Relaxed structures from a DFT study of an adatom of Hf on free-standing monolayer 1T-HfSe2

They can include metastable forms and reference structures, such as a clean host or a free molecule. Learned potentials proposed many of the starting structures, and made any amorphous part.

A slab (Hf37Se72, charge +1, net moment 1 μB), relaxed in HSE06:
109
Lattice="22.623 0 0 -11.3115 19.5921 0 0 0 19" pbc="T T F"
Se 20.709 1.079 7.438
Se 5.644 1.098 7.534
Se 9.431 1.085 7.522
Se 13.22 1.077 7.541
Se 11.293 4.348 7.504
Se 3.791 4.375 7.528
Se 7.526 4.354 7.532
Se 15.034 4.363 7.471
Se -1.883 7.591 7.527
Se 5.642 7.614 7.542
Se 9.403 7.612 7.513
Se 13.175 7.616 7.474
Se 16.978 7.605 7.487
Se -3.755 10.879 7.489
Se 0.003 10.883 7.521
Se 3.767 10.89 7.543
Se 7.522 10.877 7.52
Se 11.293 10.872 7.48
Se 15.082 10.883 7.465
Se 9.403 14.099 7.477
Se -5.649 14.157 7.48
Se -1.869 14.154 7.507
Se 1.896 14.169 7.54
Se 13.187 14.16 7.483
Se -7.559 17.43 7.509
Se -3.764 17.418 7.504
Se 0.025 17.413 7.532
Se 11.268 17.433 7.544
Se 1.847 1.123 7.578
Se 17.018 1.086 7.595
Se -0.007 4.302 7.6
Se 18.857 4.308 7.554
Se 1.881 7.604 7.556
Se 5.656 14.176 7.559
Se 3.803 17.434 7.57
Se 7.562 17.466 7.604
Hf 22.593 0.005 9.01
Hf 16.852 3.31 8.997
Hf 15.062 6.563 9.042
Hf -5.653 9.796 9.027
Hf 13.195 9.792 9.021
Hf -7.532 13.054 9.021
Hf -3.765 13.062 9.044
Hf 9.394 16.187 8.997
Hf -5.649 16.321 9.047
Hf 15.122 0.014 9.128
Hf 20.717 3.186 9.073
Hf 2.004 3.348 9.054
Hf 5.703 3.255 9.118
Hf 9.43 3.26 9.073
Hf 13.157 3.26 9.074
Hf -0.028 6.528 9.109
Hf 7.545 6.532 9.102
Hf 11.303 6.534 9.061
Hf 18.841 6.525 9.085
Hf 3.783 6.581 9.128
Hf -1.89 9.797 9.07
Hf 1.87 9.805 9.084
Hf 5.649 9.801 9.092
Hf 9.425 9.785 9.071
Hf 7.508 13.023 9.093
Hf 11.333 13.022 9.052
Hf 0.003 13.068 9.081
Hf 3.764 13.08 9.095
Hf -1.875 16.326 9.071
Hf 1.903 16.34 9.118
Hf 13.204 16.305 9.073
Hf 5.678 16.363 9.133
Hf -7.533 19.574 9.092
Hf -3.761 19.58 9.065
Hf 0.015 19.583 9.082
Hf 18.973 0.079 9.198
Se 3.772 2.175 10.649
Se 11.303 2.178 10.643
Se 15.059 2.217 10.648
Se -1.902 5.41 10.646
Se 9.433 5.439 10.635
Se 13.19 5.456 10.608
Se 16.92 5.475 10.606
Se -3.787 8.712 10.616
Se -0.015 8.709 10.647
Se 7.543 8.712 10.644
Se 11.322 8.712 10.609
Se 15.076 8.725 10.593
Se -5.662 11.971 10.588
Se -1.898 11.972 10.621
Se 1.878 11.975 10.647
Se 9.438 11.962 10.619
Se 13.212 11.961 10.593
Se -7.539 15.227 10.605
Se -3.778 15.233 10.611
Se -0.006 15.239 10.645
Se 11.319 15.193 10.598
Se -9.458 18.509 10.615
Se -5.658 18.489 10.628
Se -1.89 18.501 10.632
Se 7.551 2.16 10.652
Se 1.884 5.434 10.666
Se 5.661 5.442 10.66
Se 3.76 8.722 10.671
Se 5.651 11.969 10.662
Se 3.781 15.242 10.672
Se 7.571 15.215 10.657
Se 1.887 18.518 10.665
Se 5.698 18.535 10.709
Se 0.071 2.192 10.817
Se 18.653 2.388 10.815
Se 9.529 18.271 10.797
Hf 20.608 1.033 11.562

A slab (Hf37Se72, charge +1, net moment 1 μB), relaxed in HSE06:
109
Lattice="22.623 0 0 -11.3115 19.5921 0 0 0 19" pbc="T T F"
Se 20.756 1.067 7.437
Se 9.421 1.083 7.542
Se 0.007 4.309 7.539
Se 7.554 4.341 7.515
Se 11.32 4.345 7.537
Se 3.821 4.358 7.474
Se 15.05 4.363 7.523
Se -1.891 7.6 7.502
Se 1.879 7.608 7.477
Se 5.672 7.611 7.474
Se 9.441 7.605 7.505
Se 13.202 7.609 7.526
Se 16.962 7.607 7.527
Se -3.779 10.894 7.499
Se -0.011 10.891 7.474
Se 3.77 10.89 7.46
Se 7.552 10.872 7.469
Se 11.324 10.876 7.499
Se 15.081 10.894 7.518
Se 9.439 14.109 7.47
Se -5.669 14.177 7.532
Se -1.899 14.166 7.505
Se 1.882 14.171 7.486
Se 5.661 14.172 7.488
Se 13.194 14.179 7.54
Se -3.794 17.417 7.542
Se -0.002 17.421 7.522
Se 3.794 17.434 7.529
Se 1.83 1.082 7.603
Se 5.631 1.076 7.558
Se 13.211 1.092 7.555
Se 17.014 1.107 7.601
Se 18.837 4.307 7.571
Se -7.576 17.435 7.573
Se 7.575 17.445 7.557
Se 11.286 17.46 7.594
Hf 20.744 3.247 8.998
Hf 2.019 3.307 8.996
Hf 3.791 6.571 9.046
Hf -1.886 9.809 9.039
Hf 1.886 9.812 9.015
Hf 5.658 9.8 9.015
Hf 7.521 13.031 9.04
Hf -0.005 13.07 9.04
Hf 3.769 13.068 9.024
Hf 9.44 16.21 9
Hf 3.728 0.002 9.134
Hf 18.934 0.027 9.084
Hf 5.703 3.258 9.089
Hf 9.425 3.259 9.088
Hf 13.146 3.255 9.123
Hf 16.833 3.326 9.051
Hf 7.549 6.537 9.063
Hf 11.306 6.536 9.095
Hf -3.763 6.553 9.086
Hf 0.012 6.553 9.067
Hf 15.065 6.577 9.111
Hf -5.654 9.815 9.06
Hf 9.427 9.79 9.054
Hf 13.197 9.804 9.068
Hf 11.334 13.034 9.071
Hf -7.544 13.081 9.081
Hf -3.777 13.073 9.069
Hf -5.678 16.337 9.121
Hf -1.894 16.329 9.082
Hf 1.887 16.326 9.07
Hf 5.667 16.325 9.089
Hf 13.161 16.355 9.13
Hf -3.784 19.579 9.096
Hf -0.001 19.577 9.085
Hf 3.787 19.572 9.109
Hf 22.495 0.064 9.193
Se -1.876 5.415 10.607
Se 9.418 5.446 10.637
Se 16.967 5.449 10.642
Se 1.917 5.474 10.593
Se 5.656 5.46 10.612
Se -3.758 8.716 10.622
Se 0.006 8.718 10.598
Se 3.77 8.729 10.587
Se 7.53 8.717 10.601
Se 11.307 8.717 10.628
Se 15.089 8.727 10.646
Se -5.652 11.972 10.629
Se -1.878 11.97 10.606
Se 1.888 11.969 10.584
Se 5.642 11.959 10.589
Se 9.415 11.961 10.604
Se 13.197 11.965 10.639
Se -3.769 15.233 10.645
Se 0.006 15.229 10.62
Se 3.773 15.223 10.617
Se 7.535 15.181 10.608
Se 11.287 15.197 10.648
Se -1.885 18.499 10.647
Se 1.891 18.493 10.648
Se 3.772 2.217 10.656
Se 7.544 2.178 10.659
Se 11.302 2.165 10.668
Se 15.088 2.184 10.666
Se 13.191 5.45 10.655
Se -7.556 15.234 10.666
Se -9.477 18.526 10.709
Se -5.666 18.514 10.674
Se 5.692 18.509 10.652
Se 18.799 2.246 10.812
Se 0.138 2.377 10.792
Se 9.351 18.225 10.818
Hf 20.834 1.006 11.563

A slab (Hf37Se72, net moment 2 μB), relaxed in HSE06:
109
Lattice="22.623 0 0 -11.3115 19.5921 0 0 0 19" pbc="T T F"
Se 5.669 1.095 7.484
Se 9.425 1.083 7.483
Se 13.2 1.083 7.482
Se 16.957 1.095 7.484
Se 0.001 4.327 7.542
Se 3.75 4.34 7.518
Se 18.875 4.341 7.518
Se 7.536 4.354 7.483
Se 11.312 4.354 7.477
Se 15.088 4.354 7.482
Se -1.874 7.614 7.518
Se 1.876 7.614 7.518
Se 5.645 7.626 7.499
Se 9.424 7.623 7.483
Se 13.201 7.623 7.483
Se 16.98 7.626 7.499
Se -3.768 10.896 7.518
Se 0.001 10.884 7.518
Se 3.77 10.895 7.518
Se 7.543 10.909 7.518
Se 11.312 10.871 7.484
Se 15.082 10.909 7.518
Se -1.893 14.143 7.518
Se 1.895 14.143 7.518
Se -5.678 14.163 7.542
Se 5.68 14.163 7.542
Se -3.792 17.403 7.518
Se 0.001 17.401 7.499
Se 3.793 17.403 7.518
Se 11.312 17.415 7.456
Se 1.857 1.048 7.573
Se 20.768 1.048 7.573
Se 9.447 14.195 7.573
Se 13.178 14.195 7.573
Se -7.59 17.41 7.573
Se 7.591 17.409 7.573
Hf 3.827 0.031 9.015
Hf 18.799 0.031 9.015
Hf 9.429 3.266 9.037
Hf 13.196 3.266 9.037
Hf 7.54 6.532 9.036
Hf 11.313 6.529 9.037
Hf 15.086 6.532 9.035
Hf 11.312 12.999 9.015
Hf 0.001 19.589 9.035
Hf 1.878 3.234 9.103
Hf 20.747 3.234 9.103
Hf 5.659 3.284 9.059
Hf 16.966 3.283 9.058
Hf -3.763 6.527 9.062
Hf 0.001 6.516 9.088
Hf 3.764 6.526 9.061
Hf -5.655 9.804 9.062
Hf -1.885 9.795 9.075
Hf 1.887 9.796 9.075
Hf 5.657 9.803 9.062
Hf 9.413 9.785 9.059
Hf 13.212 9.785 9.058
Hf -3.782 13.068 9.088
Hf 0.001 13.062 9.075
Hf 3.784 13.068 9.088
Hf 7.565 13.083 9.103
Hf 15.06 13.084 9.103
Hf -5.686 16.335 9.103
Hf -1.892 16.323 9.061
Hf 1.893 16.323 9.061
Hf 5.687 16.335 9.103
Hf -3.752 19.585 9.058
Hf 3.754 19.585 9.058
Hf 9.527 16.384 9.156
Hf 13.096 16.385 9.157
Hf 11.312 19.476 9.156
Se 3.805 2.188 10.632
Se 7.553 2.183 10.602
Se 11.313 2.178 10.593
Se 15.072 2.183 10.602
Se 18.819 2.188 10.631
Se -1.891 5.439 10.639
Se 1.893 5.439 10.639
Se 5.666 5.45 10.613
Se 9.428 5.441 10.593
Se 13.197 5.442 10.593
Se 16.959 5.45 10.613
Se -3.774 8.705 10.622
Se 0.001 8.707 10.633
Se 3.776 8.705 10.622
Se 7.54 8.696 10.613
Se 11.313 8.695 10.602
Se 15.085 8.696 10.613
Se 9.434 11.937 10.632
Se 13.191 11.937 10.632
Se -5.661 11.968 10.639
Se -1.885 11.973 10.632
Se 1.886 11.973 10.633
Se 5.662 11.968 10.639
Se -3.769 15.245 10.639
Se 0.001 15.244 10.622
Se 3.77 15.245 10.639
Se -5.628 18.527 10.632
Se -1.873 18.507 10.613
Se 1.875 18.507 10.613
Se 5.63 18.527 10.631
Se 0.001 2.148 10.676
Se -7.565 15.252 10.676
Se 7.567 15.253 10.676
Se 11.312 15.016 10.811
Se -9.233 18.615 10.811
Se 9.235 18.614 10.811
Hf 11.313 17.415 11.544

A slab (Hf37Se72), relaxed in HSE06:
109
Lattice="22.623 0 0 -11.3115 19.5921 0 0 0 19" pbc="T T F"
Se 3.791 4.364 7.435
Se 7.558 4.355 7.449
Se 5.667 7.63 7.445
Se 1.84 1.063 7.535
Se 5.633 1.065 7.493
Se 9.424 1.078 7.478
Se 13.213 1.094 7.5
Se 20.775 1.107 7.476
Se -0.043 4.327 7.529
Se 11.334 4.364 7.49
Se 15.09 4.385 7.517
Se 1.855 7.611 7.486
Se 9.454 7.632 7.483
Se 13.223 7.631 7.534
Se -0.022 10.874 7.517
Se 3.76 10.888 7.47
Se 7.563 10.895 7.483
Se 11.337 10.898 7.531
Se -1.901 14.143 7.525
Se 1.876 14.148 7.491
Se 9.459 14.137 7.509
Se 5.668 14.162 7.493
Se -3.793 17.404 7.523
Se -0.008 17.411 7.495
Se 3.786 17.425 7.507
Se 7.588 17.421 7.546
Se 16.994 1.128 7.552
Se 18.882 4.332 7.6
Se -1.889 7.597 7.557
Se 16.987 7.612 7.577
Se -3.767 10.879 7.558
Se 15.096 10.893 7.568
Se -5.661 14.159 7.561
Se 13.202 14.172 7.577
Se -7.564 17.424 7.562
Se 11.31 17.455 7.599
Hf 11.296 0.004 9.04
Hf 18.853 0 8.972
Hf 1.904 3.277 8.966
Hf 5.651 3.262 9.007
Hf 9.417 3.267 9.017
Hf 3.766 6.528 9.003
Hf 7.537 6.528 9.006
Hf 1.882 9.775 9.046
Hf 5.653 9.786 9.01
Hf 3.766 13.046 9.033
Hf 9.476 16.242 9.045
Hf 1.877 16.322 9.042
Hf 3.721 0.04 9.096
Hf 7.52 0.008 9.055
Hf 13.179 3.263 9.074
Hf 16.921 3.348 9.056
Hf -3.733 6.499 9.129
Hf 0.011 6.472 9.09
Hf 11.306 6.529 9.063
Hf 15.078 6.563 9.116
Hf -5.634 9.796 9.117
Hf -1.872 9.776 9.113
Hf 9.422 9.791 9.058
Hf 13.205 9.8 9.102
Hf 7.53 13.045 9.065
Hf 11.338 13.04 9.11
Hf -7.531 13.082 9.118
Hf -3.769 13.064 9.108
Hf -0.003 13.053 9.066
Hf -1.895 16.33 9.07
Hf 5.644 16.309 9.082
Hf -9.439 16.376 9.132
Hf -5.67 16.351 9.12
Hf 3.75 19.589 9.085
Hf 22.516 0.077 9.208
Hf 20.751 3.14 9.195
Se 3.817 2.223 10.607
Se 7.549 2.194 10.585
Se 11.293 2.175 10.602
Se 15.054 2.179 10.622
Se 5.665 5.449 10.56
Se 9.412 5.439 10.587
Se 13.182 5.439 10.635
Se 1.948 5.464 10.602
Se 0.029 8.697 10.635
Se 3.789 8.708 10.578
Se 7.531 8.698 10.583
Se 11.301 8.702 10.628
Se -1.868 11.976 10.65
Se 1.899 11.969 10.603
Se 5.645 11.957 10.594
Se 9.415 11.961 10.628
Se 0.009 15.242 10.614
Se 3.763 15.231 10.61
Se 7.529 15.207 10.615
Se -5.653 18.535 10.642
Se -1.882 18.516 10.61
Se 1.876 18.498 10.613
Se 5.675 18.513 10.605
Se -1.862 5.41 10.699
Se 16.963 5.426 10.685
Se -3.757 8.7 10.678
Se 15.083 8.71 10.678
Se -5.648 11.978 10.674
Se 13.198 11.973 10.677
Se 11.291 15.239 10.683
Se -7.544 15.253 10.681
Se -3.759 15.251 10.653
Se -9.445 18.541 10.706
Se 18.697 2.159 10.797
Se 0.264 2.34 10.774
Se 9.325 18.36 10.792
Hf 20.841 1.132 11.565

A slab (Hf37Se72), relaxed in HSE06:
109
Lattice="22.623 0 0 -11.3115 19.5921 0 0 0 19" pbc="T T F"
Se 5.671 1.098 7.486
Se 9.426 1.084 7.488
Se 13.201 1.083 7.489
Se 16.96 1.093 7.491
Se 0.001 4.329 7.543
Se 3.751 4.341 7.521
Se 18.873 4.341 7.522
Se 7.538 4.355 7.488
Se 11.314 4.354 7.483
Se 15.089 4.354 7.489
Se -1.876 7.615 7.521
Se 1.875 7.615 7.52
Se 5.645 7.625 7.503
Se 9.424 7.623 7.488
Se 13.201 7.624 7.489
Se 16.978 7.626 7.505
Se -3.771 10.897 7.523
Se -0.002 10.885 7.521
Se 3.769 10.895 7.52
Se 7.542 10.907 7.521
Se 11.311 10.869 7.489
Se 15.08 10.911 7.524
Se -1.896 14.144 7.522
Se 1.893 14.144 7.52
Se -5.681 14.165 7.547
Se 5.677 14.161 7.542
Se -3.794 17.404 7.523
Se -0.001 17.402 7.504
Se 3.791 17.405 7.52
Se 11.312 17.415 7.453
Se 20.765 1.049 7.571
Se 1.86 1.052 7.57
Se 9.445 14.188 7.569
Se 13.173 14.196 7.579
Se -7.592 17.412 7.578
Se 7.586 17.412 7.568
Hf 3.832 0.037 9.015
Hf 18.802 0.029 9.024
Hf 9.43 3.266 9.042
Hf 13.198 3.265 9.043
Hf 7.54 6.532 9.04
Hf 11.313 6.528 9.043
Hf 15.086 6.532 9.041
Hf 11.31 12.994 9.019
Hf 0.002 19.589 9.041
Hf 1.877 3.237 9.104
Hf 20.748 3.233 9.103
Hf 5.661 3.286 9.062
Hf 16.968 3.281 9.063
Hf -3.764 6.526 9.066
Hf -0.001 6.517 9.09
Hf 3.763 6.527 9.064
Hf -5.657 9.805 9.067
Hf -1.887 9.796 9.078
Hf 1.884 9.796 9.077
Hf 5.654 9.803 9.063
Hf 9.412 9.784 9.063
Hf 13.212 9.785 9.064
Hf -3.785 13.069 9.093
Hf -0.002 13.063 9.078
Hf 3.781 13.069 9.089
Hf 7.56 13.081 9.103
Hf 15.057 13.085 9.109
Hf -5.688 16.337 9.109
Hf -1.893 16.323 9.065
Hf 1.892 16.323 9.064
Hf 5.687 16.334 9.102
Hf 9.52 16.378 9.135
Hf 11.314 19.481 9.143
Hf -3.751 19.585 9.063
Hf 3.757 19.584 9.063
Hf 13.098 16.384 9.157
Se 3.804 2.189 10.633
Se 7.552 2.184 10.606
Se 11.313 2.178 10.598
Se 15.074 2.182 10.607
Se 18.824 2.186 10.636
Se -1.891 5.438 10.64
Se 1.892 5.44 10.64
Se 9.428 5.442 10.598
Se 13.197 5.441 10.599
Se 16.96 5.448 10.618
Se 5.664 5.45 10.616
Se -3.775 8.705 10.626
Se 0 8.707 10.634
Se 3.774 8.705 10.624
Se 7.538 8.697 10.616
Se 11.311 8.696 10.607
Se 15.084 8.697 10.618
Se 9.432 11.939 10.634
Se 13.187 11.94 10.637
Se -5.663 11.97 10.643
Se -1.887 11.974 10.635
Se 1.885 11.973 10.634
Se 5.66 11.968 10.64
Se -3.771 15.246 10.643
Se 0 15.244 10.625
Se 3.77 15.245 10.639
Se -5.63 18.53 10.635
Se -1.874 18.508 10.617
Se 1.876 18.507 10.617
Se 5.633 18.523 10.635
Se 0 2.146 10.673
Se -7.569 15.255 10.679
Se 7.567 15.253 10.67
Se 11.297 15.022 10.811
Se -9.239 18.625 10.81
Se 9.251 18.6 10.803
Hf 11.327 17.411 11.547

A slab (Hf37Se72, charge -1, net moment 1 μB), relaxed in r2SCAN+rVV10:
109
Lattice="22.5286 0 0 -11.2643 19.5103 0 0 0 19" pbc="T T F"
Se 1.839 1.054 7.545
Se 5.64 1.084 7.462
Se 9.391 1.073 7.462
Se 13.156 1.076 7.481
Se 16.905 1.087 7.498
Se 3.724 4.325 7.505
Se 7.505 4.339 7.455
Se 11.275 4.337 7.46
Se 15.038 4.337 7.491
Se 18.798 4.327 7.539
Se -1.869 7.586 7.546
Se 1.862 7.585 7.53
Se 5.615 7.598 7.488
Se 9.389 7.598 7.467
Se 13.157 7.597 7.484
Se 16.916 7.598 7.522
Se -0.005 10.839 7.542
Se 3.749 10.849 7.527
Se 11.275 10.839 7.484
Se -3.752 10.85 7.548
Se 7.509 10.868 7.513
Se 15.026 10.867 7.535
Se -1.888 14.08 7.538
Se 1.882 14.083 7.533
Se -3.778 17.319 7.514
Se 0.001 17.321 7.501
Se 3.778 17.329 7.526
Se 11.278 17.344 7.476
Se 20.677 1.06 7.579
Se -0.002 4.315 7.555
Se -5.65 14.1 7.557
Se 5.651 14.102 7.551
Se 9.403 14.129 7.562
Se 13.139 14.132 7.572
Se -7.554 17.32 7.552
Se 7.545 17.34 7.575
Hf 3.772 0.007 9.003
Hf 11.262 -0.001 9.025
Hf 5.625 3.249 9.025
Hf 9.384 3.25 9.004
Hf 13.144 3.249 9.025
Hf 7.51 6.502 9.013
Hf 11.263 6.506 9.017
Hf 15.021 6.505 9.046
Hf 9.385 9.761 9.046
Hf 11.274 12.979 9.033
Hf -3.762 19.503 9.031
Hf 18.752 0.021 9.055
Hf 1.877 3.199 9.102
Hf 20.668 3.212 9.117
Hf 16.904 3.254 9.071
Hf -3.748 6.494 9.088
Hf 0.005 6.481 9.108
Hf 3.754 6.488 9.061
Hf -5.638 9.767 9.088
Hf -1.88 9.755 9.103
Hf 1.881 9.751 9.09
Hf 5.641 9.757 9.062
Hf 13.148 9.761 9.059
Hf -3.777 13.023 9.114
Hf -0.003 13.011 9.095
Hf 3.768 13.013 9.096
Hf 7.537 13.026 9.11
Hf 14.985 13.043 9.116
Hf -5.683 16.283 9.105
Hf -1.893 16.263 9.072
Hf 1.883 16.263 9.073
Hf 5.662 16.267 9.116
Hf 9.465 16.305 9.132
Hf 3.758 19.505 9.063
Hf 13.036 16.317 9.191
Hf 11.262 19.398 9.167
Se 3.802 2.185 10.622
Se 7.52 2.176 10.573
Se 11.258 2.174 10.575
Se 15.004 2.174 10.607
Se 1.894 5.411 10.642
Se 5.65 5.42 10.59
Se 9.388 5.414 10.569
Se 13.132 5.417 10.585
Se 16.884 5.422 10.628
Se -3.761 8.668 10.648
Se 3.767 8.663 10.623
Se 7.513 8.653 10.597
Se 11.261 8.656 10.594
Se 15.012 8.66 10.623
Se 1.881 11.923 10.645
Se 5.639 11.914 10.642
Se 9.388 11.879 10.633
Se -3.758 15.193 10.649
Se -0.001 15.186 10.633
Se 3.751 15.179 10.648
Se -1.871 18.442 10.6
Se 1.864 18.437 10.612
Se 5.601 18.443 10.647
Se -5.599 18.46 10.629
Se 0.007 2.141 10.69
Se 18.748 2.178 10.657
Se -1.879 5.415 10.658
Se 0.006 8.669 10.651
Se -5.643 11.923 10.659
Se -1.877 11.927 10.655
Se 13.131 11.891 10.65
Se -7.533 15.193 10.698
Se 7.53 15.184 10.68
Se 11.237 14.959 10.803
Se 9.215 18.509 10.814
Se -9.179 18.56 10.784
Hf 11.303 17.344 11.545

A slab (Hf37Se72, charge -1, net moment 3 μB), relaxed in r2SCAN+rVV10:
109
Lattice="22.5286 0 0 -11.2643 19.5103 0 0 0 19" pbc="T T F"
Se 5.656 1.096 7.503
Se 9.393 1.082 7.501
Se 13.147 1.083 7.496
Se 16.884 1.093 7.499
Se 3.739 4.325 7.536
Se 7.512 4.34 7.501
Se 11.271 4.337 7.497
Se 15.032 4.34 7.504
Se 18.799 4.327 7.533
Se -1.863 7.586 7.535
Se 1.871 7.584 7.521
Se 5.625 7.595 7.515
Se 9.39 7.59 7.496
Se 13.154 7.594 7.504
Se 16.914 7.597 7.513
Se -0.001 10.838 7.528
Se 3.758 10.848 7.526
Se 11.268 10.822 7.499
Se -3.749 10.852 7.537
Se 7.513 10.859 7.527
Se 15.025 10.864 7.535
Se -1.883 14.087 7.522
Se 1.887 14.089 7.525
Se 5.655 14.104 7.542
Se -3.771 17.332 7.538
Se 0.004 17.332 7.517
Se 3.775 17.335 7.528
Se 11.271 17.345 7.473
Se 20.683 1.05 7.59
Se 1.864 1.05 7.587
Se 0.008 4.312 7.56
Se -5.648 14.109 7.562
Se 9.41 14.128 7.578
Se 13.129 14.135 7.592
Se -7.546 17.346 7.589
Se 7.555 17.344 7.578
Hf 3.829 0.041 9.04
Hf 18.708 0.039 9.032
Hf 11.267 12.931 9.031
Hf 14.997 -0.001 9.075
Hf -1.871 3.237 9.117
Hf 1.876 3.233 9.121
Hf 5.644 3.278 9.077
Hf 9.397 3.254 9.061
Hf 13.147 3.254 9.059
Hf 16.899 3.276 9.079
Hf -3.744 6.506 9.083
Hf 0.002 6.498 9.103
Hf 3.747 6.508 9.077
Hf 7.511 6.506 9.055
Hf 11.272 6.502 9.057
Hf 15.03 6.507 9.06
Hf 9.376 9.737 9.074
Hf 13.166 9.743 9.079
Hf -5.623 9.762 9.084
Hf -1.874 9.758 9.089
Hf 1.876 9.759 9.084
Hf 5.631 9.761 9.073
Hf -7.516 13.022 9.12
Hf -3.756 13.013 9.107
Hf 0.002 13.007 9.086
Hf 3.753 13.008 9.089
Hf 7.521 13.021 9.107
Hf -5.648 16.267 9.124
Hf -1.875 16.251 9.081
Hf 1.882 16.256 9.075
Hf 5.649 16.264 9.108
Hf 9.459 16.301 9.142
Hf -3.723 19.505 9.078
Hf 0.006 19.508 9.058
Hf 13.064 16.315 9.157
Hf 11.274 19.417 9.153
Se 7.528 2.179 10.62
Se 11.269 2.173 10.613
Se 15.012 2.177 10.624
Se 18.746 2.182 10.648
Se 5.644 5.433 10.635
Se 9.393 5.421 10.611
Se 13.145 5.422 10.62
Se 16.891 5.428 10.635
Se -3.754 8.672 10.647
Se 0.004 8.675 10.647
Se 3.762 8.673 10.634
Se 7.509 8.663 10.63
Se 11.268 8.661 10.621
Se 15.023 8.662 10.634
Se 5.637 11.921 10.645
Se 9.391 11.889 10.642
Se 13.14 11.891 10.647
Se 0.005 15.181 10.637
Se 3.756 15.181 10.646
Se -1.86 18.43 10.639
Se 1.871 18.43 10.635
Se 5.605 18.447 10.645
Se 0.003 2.142 10.687
Se 3.797 2.19 10.652
Se -1.877 5.422 10.665
Se 1.889 5.422 10.655
Se -5.63 11.922 10.666
Se -1.872 11.924 10.65
Se 1.882 11.926 10.655
Se -7.531 15.19 10.69
Se -3.748 15.185 10.658
Se 7.532 15.188 10.677
Se -5.592 18.452 10.654
Se 11.256 14.953 10.81
Se -9.176 18.55 10.822
Se 9.195 18.53 10.81
Hf 11.278 17.348 11.527

A slab (Hf37Se72, charge -1, net moment 1 μB), relaxed in HSE06:
109
Lattice="22.623 0 0 -11.3115 19.5921 0 0 0 19" pbc="T T F"
Se 1.84 1.058 7.532
Se 5.657 1.085 7.457
Se 9.428 1.078 7.459
Se 13.209 1.081 7.475
Se 16.98 1.089 7.49
Se -0.001 4.332 7.542
Se 3.739 4.342 7.496
Se 18.877 4.344 7.525
Se 7.536 4.356 7.453
Se 11.321 4.355 7.457
Se 15.099 4.354 7.483
Se -1.876 7.617 7.53
Se 1.872 7.616 7.517
Se 5.64 7.629 7.481
Se 9.428 7.629 7.463
Se 13.21 7.629 7.477
Se 16.985 7.629 7.509
Se -3.769 10.897 7.532
Se -0.003 10.885 7.525
Se 3.767 10.895 7.515
Se 7.541 10.915 7.503
Se 11.323 10.889 7.477
Se 15.089 10.914 7.523
Se -1.896 14.14 7.525
Se 1.892 14.143 7.52
Se -5.675 14.16 7.546
Se 5.677 14.162 7.54
Se -7.588 17.386 7.538
Se -3.795 17.392 7.505
Se 0.001 17.396 7.492
Se 3.795 17.402 7.514
Se 11.33 17.416 7.467
Se 20.768 1.065 7.565
Se 9.442 14.196 7.551
Se 13.198 14.196 7.558
Se 7.582 17.41 7.563
Hf 18.851 0.011 9.04
Hf 5.641 3.255 9.019
Hf 9.42 3.262 9.002
Hf 13.199 3.262 9.021
Hf 7.539 6.529 9.009
Hf 11.31 6.534 9.013
Hf 15.085 6.533 9.037
Hf 9.427 9.808 9.036
Hf 13.202 9.807 9.048
Hf 11.325 13.058 9.018
Hf -7.549 19.583 8.99
Hf -3.786 19.582 9.024
Hf -0.004 19.59 9.02
Hf 1.882 3.206 9.091
Hf 20.756 3.221 9.104
Hf 16.978 3.265 9.058
Hf -3.763 6.521 9.074
Hf 0.005 6.508 9.094
Hf 3.769 6.514 9.053
Hf -5.661 9.81 9.075
Hf -1.887 9.796 9.087
Hf 1.89 9.792 9.076
Hf 5.666 9.8 9.053
Hf -3.794 13.079 9.102
Hf -0.002 13.067 9.081
Hf 3.787 13.069 9.084
Hf 7.576 13.087 9.099
Hf 15.043 13.102 9.104
Hf -1.902 16.331 9.062
Hf 1.893 16.331 9.062
Hf 5.694 16.337 9.103
Hf -5.715 16.353 9.095
Hf 9.523 16.386 9.139
Hf 3.779 19.586 9.051
Hf 13.077 16.393 9.204
Hf 11.306 19.464 9.175
Se 3.813 2.19 10.612
Se 7.548 2.182 10.57
Se 11.306 2.182 10.572
Se 15.071 2.182 10.598
Se 18.828 2.185 10.643
Se -1.887 5.438 10.645
Se 1.901 5.433 10.63
Se 5.673 5.441 10.583
Se 9.427 5.438 10.566
Se 13.189 5.44 10.58
Se 16.956 5.444 10.615
Se -3.775 8.705 10.633
Se 0.006 8.707 10.637
Se 3.782 8.701 10.613
Se 7.546 8.691 10.589
Se 11.309 8.696 10.587
Se 15.076 8.698 10.612
Se 9.43 11.932 10.622
Se 13.185 11.944 10.638
Se -5.665 11.972 10.647
Se -1.883 11.976 10.641
Se 1.89 11.973 10.632
Se 5.664 11.965 10.63
Se 0 15.249 10.621
Se 3.768 15.244 10.636
Se -3.774 15.256 10.638
Se -5.629 18.536 10.619
Se -1.88 18.518 10.593
Se 1.874 18.514 10.602
Se 5.628 18.522 10.634
Se 0.005 2.153 10.683
Se 7.561 15.248 10.672
Se -7.561 15.254 10.693
Se 11.283 15.023 10.799
Se -9.226 18.636 10.777
Se 9.253 18.587 10.813
Hf 11.346 17.414 11.547
